Relaxed crystal structures

NiGe6 (I4/mmm), relaxed in r2SCAN:
{"group": "I4/mmm", "cell": {"a": 4.082, "c": 15.444}, "sites": [["Ni", "2a", 0, 0, 0], ["Ge", "4e", 0, 0, 0.2987], ["Ge", "8g", 0, 0.5, 0.09]]}

NiGe6 (R-3m), relaxed in r2SCAN:
{"group": "R-3m", "cell": {"a": 3.996, "c": 61.161}, "sites": [["Ni", "6c", 0, 0, 0.6908], ["Ge", "6c", 0, 0, 0.3488], ["Ge", "6c", 0, 0, 0.039], ["Ge", "6c", 0, 0, 0.0794], ["Ge", "6c", 0, 0, 0.7595], ["Ge", "6c", 0, 0, 0.7998], ["Ge", "6c", 0, 0, 0.4799]]}

NiGe6 (P-3m1), relaxed in r2SCAN:
{"group": "P-3m1", "cell": {"a": 4.036, "c": 19.182}, "sites": [["Ni", "2d", "2/3", "1/3", 0.0853], ["Ge", "2d", "1/3", "2/3", 0.0415], ["Ge", "2c", 0, 0, 0.1238], ["Ge", "2d", "2/3", "1/3", 0.2162], ["Ge", "2d", "1/3", "2/3", 0.2646], ["Ge", "2d", "1/3", "2/3", 0.3931], ["Ge", "2c", 0, 0, 0.4357]]}

NiGe6 (P-3m1), relaxed in r2SCAN:
{"group": "P-3m1", "cell": {"a": 4.008, "c": 99.151}, "sites": [["Ni", "2d", "2/3", "1/3", 0.0165], ["Ni", "2c", 0, 0, 0.0496], ["Ni", "2d", "1/3", "2/3", 0.0828], ["Ni", "2d", "2/3", "1/3", 0.1157], ["Ni", "2c", 0, 0, 0.1476], ["Ge", "2d", "1/3", "2/3", 0.0083], ["Ge", "2d", "2/3", "1/3", 0.0414], ["Ge", "2c", 0, 0, 0.0745], ["Ge", "2d", "1/3", "2/3", 0.1076], ["Ge", "2d", "2/3", "1/3", 0.1412], ["Ge", "2c", 0, 0, 0.0248], ["Ge", "2d", "1/3", "2/3", 0.0579], ["Ge", "2d", "2/3", "1/3", 0.091], ["Ge", "2c", 0, 0, 0.1236], ["Ge", "2d", "1/3", "2/3", 0.1568], ["Ge", "2d", "1/3", "2/3", 0.1818], ["Ge", "2c", 0, 0, 0.19], ["Ge", "2c", 0, 0, 0.2149], ["Ge", "2d", "2/3", "1/3", 0.2231], ["Ge", "2d", "2/3", "1/3", 0.2479], ["Ge", "2d", "1/3", "2/3", 0.2562], ["Ge", "2d", "1/3", "2/3", 0.281], ["Ge", "2c", 0, 0, 0.2893], ["Ge", "2c", 0, 0, 0.314], ["Ge", "2d", "2/3", "1/3", 0.3223], ["Ge", "2d", "2/3", "1/3", 0.3471], ["Ge", "2d", "1/3", "2/3", 0.3554], ["Ge", "2d", "1/3", "2/3", 0.3802], ["Ge", "2c", 0, 0, 0.3884], ["Ge", "2c", 0, 0, 0.4132], ["Ge", "2d", "2/3", "1/3", 0.4215], ["Ge", "2d", "2/3", "1/3", 0.4463], ["Ge", "2d", "1/3", "2/3", 0.4545], ["Ge", "2d", "1/3", "2/3", 0.4793], ["Ge", "2c", 0, 0, 0.4876]]}

NiGe6 (P-3m1), relaxed in r2SCAN:
{"group": "P-3m1", "cell": {"a": 3.985, "c": 93.55}, "sites": [["Ni", "1a", 0, 0, 0], ["Ni", "2d", "2/3", "1/3", 0.0134], ["Ni", "2c", 0, 0, 0.0267], ["Ni", "2d", "1/3", "2/3", 0.0401], ["Ni", "2c", 0, 0, 0.0539], ["Ge", "2d", "1/3", "2/3", 0.0136], ["Ge", "2d", "2/3", "1/3", 0.041], ["Ge", "2d", "1/3", "2/3", 0.0654], ["Ge", "2d", "1/3", "2/3", 0.0917], ["Ge", "2c", 0, 0, 0.1005], ["Ge", "2c", 0, 0, 0.1268], ["Ge", "2d", "2/3", "1/3", 0.1356], ["Ge", "2d", "2/3", "1/3", 0.1619], ["Ge", "2d", "1/3", "2/3", 0.1707], ["Ge", "2d", "1/3", "2/3", 0.197], ["Ge", "2c", 0, 0, 0.2059], ["Ge", "2c", 0, 0, 0.2321], ["Ge", "2d", "2/3", "1/3", 0.241], ["Ge", "2d", "2/3", "1/3", 0.2672], ["Ge", "2d", "1/3", "2/3", 0.2761], ["Ge", "2d", "1/3", "2/3", 0.3023], ["Ge", "2c", 0, 0, 0.3112], ["Ge", "2c", 0, 0, 0.3374], ["Ge", "2d", "2/3", "1/3", 0.3463], ["Ge", "2d", "2/3", "1/3", 0.3725], ["Ge", "2d", "1/3", "2/3", 0.3814], ["Ge", "2d", "1/3", "2/3", 0.4076], ["Ge", "2c", 0, 0, 0.4165], ["Ge", "2c", 0, 0, 0.4427], ["Ge", "2d", "2/3", "1/3", 0.4516], ["Ge", "2d", "2/3", "1/3", 0.478], ["Ge", "2c", 0, 0, 0.4869]]}

NiGe6 (P21), relaxed in r2SCAN:
{"group": "P2_1", "cell": {"a": 5.675, "b": 5.61, "c": 44.094, "beta": 90.74}, "sites": [["Ni", "2a", 0.9383, 0.0485, 0.0022], ["Ni", "2a", 0.559, 1.0307, 0.0361], ["Ni", "2a", 0.4447, 0.5302, 0.0334], ["Ni", "2a", 0.9496, 0.0205, 0.0753], ["Ni", "2a", -0.0306, 0.505, 0.0868], ["Ge", "2a", 0.3163, 0.2275, 0.0005], ["Ge", "2a", 0.1674, 0.827, 0.0383], ["Ge", "2a", 0.8334, 0.3544, 0.0388], ["Ge", "2a", 0.3233, 0.2768, 0.0747], ["Ge", "2a", 0.6189, 0.7439, 0.0769], ["Ge", "2a", 0.2281, 0.8051, 0.1073], ["Ge", "2a", 0.6955, 0.2271, 0.109], ["Ge", "2a", 0.458, 0.0179, 0.1473], ["Ge", "2a", -0.0384, 0.5153, 0.142], ["Ge", "2a", 0.7228, 0.7615, 0.1763], ["Ge", "2a", 0.212, 0.281, 0.1768], ["Ge", "2a", -0.0301, 0.0206, 0.2087], ["Ge", "2a", 0.4728, 0.5205, 0.2095], ["Ge", "2a", 0.2258, 0.7736, 0.2413], ["Ge", "2a", 0.7231, 0.2671, 0.2416], ["Ge", "2a", 0.4769, 0.0205, 0.2742], ["Ge", "2a", -0.022, 0.5206, 0.2734], ["Ge", "2a", 0.7313, 0.7693, 0.3061], ["Ge", "2a", 0.2301, 0.2719, 0.3062], ["Ge", "2a", -0.0163, 0.0206, 0.3384], ["Ge", "2a", 0.4841, 0.5206, 0.3385], ["Ge", "2a", 0.2373, 0.7711, 0.3707], ["Ge", "2a", 0.7369, 0.2701, 0.3708], ["Ge", "2a", 0.4903, 0.0206, 0.4031], ["Ge", "2a", -0.0096, 0.5207, 0.403], ["Ge", "2a", 0.7437, 0.7705, 0.4354], ["Ge", "2a", 0.2435, 0.2708, 0.4354], ["Ge", "2a", -0.0033, 0.0206, 0.4677], ["Ge", "2a", 0.4968, 0.5206, 0.4677], ["Ge", "2a", 0.2501, 0.7706, 0.5]]}

NiGe6 (R-3m), relaxed in r2SCAN:
{"group": "R-3m", "cell": {"a": 7.739, "c": 7.838}, "sites": [["Ni", "3a", 0, 0, 0], ["Ge", "18h", 0.147, 0.294, 0.1735]]}

NiGe2 (Cmce), no spin, relaxed in r2SCAN:
{"group": "Cmce", "cell": {"a": 10.806, "b": 5.74, "c": 5.731}, "sites": [["Ni", "8d", 0.1156, 0, 0], ["Ge", "8f", 0, 0.3453, 0.1567], ["Ge", "8e", 0.25, 0.2556, 0.25]]}

NiGe6 (R-3m), relaxed in r2SCAN:
{"group": "R-3m", "cell": {"a": 4.013, "c": 91.626}, "sites": [["Ni", "3a", 0, 0, 0], ["Ni", "6c", 0, 0, 0.6834], ["Ge", "6c", 0, 0, 0.3453], ["Ge", "6c", 0, 0, 0.0278], ["Ge", "6c", 0, 0, 0.0548], ["Ge", "6c", 0, 0, 0.7304], ["Ge", "6c", 0, 0, 0.7573], ["Ge", "6c", 0, 0, 0.4329], ["Ge", "6c", 0, 0, 0.4597], ["Ge", "6c", 0, 0, 0.1354], ["Ge", "6c", 0, 0, 0.1622]]}

NiGe6 (P-3m1), relaxed in r2SCAN:
{"group": "P-3m1", "cell": {"a": 3.983, "c": 114.199}, "sites": [["Ni", "1a", 0, 0, 0], ["Ni", "2d", "2/3", "1/3", 0.0108], ["Ni", "2c", 0, 0, 0.0217], ["Ni", "2d", "1/3", "2/3", 0.0334], ["Ni", "2c", 0, 0, 0.043], ["Ni", "2c", 0, 0, 0.0639], ["Ge", "2d", "1/3", "2/3", 0.0114], ["Ge", "2d", "2/3", "1/3", 0.0334], ["Ge", "2d", "1/3", "2/3", 0.0556], ["Ge", "2d", "2/3", "1/3", 0.0718], ["Ge", "2d", "2/3", "1/3", 0.0935], ["Ge", "2c", 0, 0, 0.1008], ["Ge", "2c", 0, 0, 0.1224], ["Ge", "2d", "1/3", "2/3", 0.1297], ["Ge", "2d", "1/3", "2/3", 0.1512], ["Ge", "2d", "2/3", "1/3", 0.1585], ["Ge", "2d", "2/3", "1/3", 0.18], ["Ge", "2c", 0, 0, 0.1873], ["Ge", "2c", 0, 0, 0.2088], ["Ge", "2d", "1/3", "2/3", 0.216], ["Ge", "2d", "1/3", "2/3", 0.2375], ["Ge", "2d", "2/3", "1/3", 0.2448], ["Ge", "2d", "2/3", "1/3", 0.2663], ["Ge", "2c", 0, 0, 0.2736], ["Ge", "2c", 0, 0, 0.2951], ["Ge", "2d", "1/3", "2/3", 0.3023], ["Ge", "2d", "1/3", "2/3", 0.3238], ["Ge", "2d", "2/3", "1/3", 0.3311], ["Ge", "2d", "2/3", "1/3", 0.3526], ["Ge", "2c", 0, 0, 0.3598], ["Ge", "2c", 0, 0, 0.3813], ["Ge", "2d", "1/3", "2/3", 0.3886], ["Ge", "2d", "1/3", "2/3", 0.4101], ["Ge", "2d", "2/3", "1/3", 0.4174], ["Ge", "2d", "2/3", "1/3", 0.4389], ["Ge", "2c", 0, 0, 0.4461], ["Ge", "2c", 0, 0, 0.4676], ["Ge", "2d", "1/3", "2/3", 0.4749], ["Ge", "2d", "1/3", "2/3", 0.4964]]}

NiGe6 (P-3m1), relaxed in r2SCAN:
{"group": "P-3m1", "cell": {"a": 3.983, "c": 41.218}, "sites": [["Ni", "2d", "1/3", "2/3", 0.0407], ["Ni", "2d", "1/3", "2/3", 0.9275], ["Ge", "2c", 0, 0, 0.071], ["Ge", "2c", 0, 0, 0.231], ["Ge", "2c", 0, 0, 0.2905], ["Ge", "2c", 0, 0, 0.4702], ["Ge", "2d", "1/3", "2/3", 0.1512], ["Ge", "2d", "1/3", "2/3", 0.2106], ["Ge", "2d", "1/3", "2/3", 0.3905], ["Ge", "2d", "1/3", "2/3", 0.45], ["Ge", "2d", "1/3", "2/3", 0.6297], ["Ge", "2d", "1/3", "2/3", 0.6892], ["Ge", "2d", "1/3", "2/3", 0.8706], ["Ge", "2d", "1/3", "2/3", 0.9834]]}

NiGe6 (P-3m1), no spin, relaxed in r2SCAN:
{"group": "P-3m1", "cell": {"a": 3.995, "c": 113.464}, "sites": [["Ni", "1a", 0, 0, 0], ["Ni", "2d", "2/3", "1/3", 0.0114], ["Ni", "2c", 0, 0, 0.0222], ["Ni", "2d", "1/3", "2/3", 0.0333], ["Ni", "2c", 0, 0, 0.0446], ["Ni", "2d", "2/3", "1/3", 0.0555], ["Ge", "2d", "1/3", "2/3", 0.011], ["Ge", "2d", "2/3", "1/3", 0.0335], ["Ge", "2d", "1/3", "2/3", 0.055], ["Ge", "2d", "2/3", "1/3", 0.0762], ["Ge", "2c", 0, 0, 0.084], ["Ge", "2c", 0, 0, 0.1056], ["Ge", "2d", "1/3", "2/3", 0.113], ["Ge", "2d", "1/3", "2/3", 0.1346], ["Ge", "2d", "2/3", "1/3", 0.1419], ["Ge", "2d", "2/3", "1/3", 0.1636], ["Ge", "2c", 0, 0, 0.1709], ["Ge", "2c", 0, 0, 0.1925], ["Ge", "2d", "1/3", "2/3", 0.1998], ["Ge", "2d", "1/3", "2/3", 0.2214], ["Ge", "2d", "2/3", "1/3", 0.2287], ["Ge", "2d", "2/3", "1/3", 0.2504], ["Ge", "2c", 0, 0, 0.2576], ["Ge", "2c", 0, 0, 0.2793], ["Ge", "2d", "1/3", "2/3", 0.2865], ["Ge", "2d", "1/3", "2/3", 0.3082], ["Ge", "2d", "2/3", "1/3", 0.3155], ["Ge", "2d", "2/3", "1/3", 0.3371], ["Ge", "2c", 0, 0, 0.3444], ["Ge", "2c", 0, 0, 0.366], ["Ge", "2d", "1/3", "2/3", 0.3733], ["Ge", "2d", "1/3", "2/3", 0.395], ["Ge", "2d", "2/3", "1/3", 0.4022], ["Ge", "2d", "2/3", "1/3", 0.4239], ["Ge", "2c", 0, 0, 0.4312], ["Ge", "2c", 0, 0, 0.4528], ["Ge", "2d", "1/3", "2/3", 0.4601], ["Ge", "2d", "1/3", "2/3", 0.4819], ["Ge", "2c", 0, 0, 0.4892]]}
